Relaxed surfaces of ScTaC2 (R-3m)

Miller indices refer to the conventional cell with roughly a = 3.2 Å, c = 15.8 Å. A slab's termination, or an adsorbate's site, needn't be the most stable one. Unless it was free, the lattice is the bulk crystal's, which may come from another functional.

A (10-14) slab with NH3 added as an adsorbate (C16H3NSc8Ta8), relaxed in r2SCAN with the first 16 atoms held:
36
Lattice="6.387 0 0 0 6.4539 0 0 0 21.8067" pbc="T T F"
Sc 1.597 1.714 6.24
Sc 4.79 1.714 6.24
C 0 3.428 6.201
C 3.194 3.428 6.201
C 0 0.015 6.3
C 3.194 0.015 6.3
Ta 1.597 4.915 6.403
Ta 4.79 4.915 6.403
Ta 0 0.105 8.516
Ta 3.194 0.105 8.516
Sc 0 3.274 8.546
Sc 3.194 3.274 8.546
C 1.597 4.966 8.463
C 4.79 4.966 8.463
C 1.597 1.61 8.566
C 4.79 1.61 8.566
C 0 0.104 10.738
C 3.194 0.101 10.746
Ta 1.592 1.604 10.79
Ta 4.796 1.603 10.791
C 0 3.199 10.845
C 3.194 3.201 10.841
Sc 1.594 4.894 10.761
Sc 4.794 4.894 10.762
Ta 0.001 3.248 12.897
Ta 3.194 3.247 12.901
C 1.602 1.707 13.015
C 4.785 1.707 13.016
Sc 3.193 6.451 13.041
C 1.6 4.735 13.117
C 4.786 4.734 13.118
Sc 0.004 0.001 13.153
N 6.306 6.418 15.53
H 5.691 5.636 15.727
H 5.91 0.804 15.932
H 0.813 6.235 15.967

A (10-14) slab with NH3 added as an adsorbate (C16H3NSc8Ta8), relaxed in r2SCAN with the first 16 atoms held:
36
Lattice="6.387 0 0 0 6.4539 0 0 0 21.8067" pbc="T T F"
Sc 1.597 1.714 6.24
Sc 4.79 1.714 6.24
C 0 3.428 6.201
C 3.194 3.428 6.201
C 0 0.015 6.3
C 3.194 0.015 6.3
Ta 1.597 4.915 6.403
Ta 4.79 4.915 6.403
Ta 0 0.105 8.516
Ta 3.194 0.105 8.516
Sc 0 3.274 8.546
Sc 3.194 3.274 8.546
C 1.597 4.966 8.463
C 4.79 4.966 8.463
C 1.597 1.61 8.566
C 4.79 1.61 8.566
C 0 0.105 10.747
C 3.194 0.1 10.735
Ta 1.584 1.624 10.791
Ta 4.804 1.625 10.791
C 0 3.192 10.838
C 3.193 3.201 10.847
Sc 1.591 4.889 10.762
Sc 4.796 4.889 10.762
Ta 3.193 3.243 12.899
C 1.612 1.689 13.02
C 4.776 1.689 13.02
Ta 6.386 3.261 12.981
Sc 0 6.453 13.039
Sc 3.194 6.453 13.041
C 1.6 4.744 13.122
C 4.788 4.744 13.121
N 0.002 3.073 15.366
H 0.825 2.552 15.647
H 5.557 2.571 15.656
H 0.015 3.981 15.811
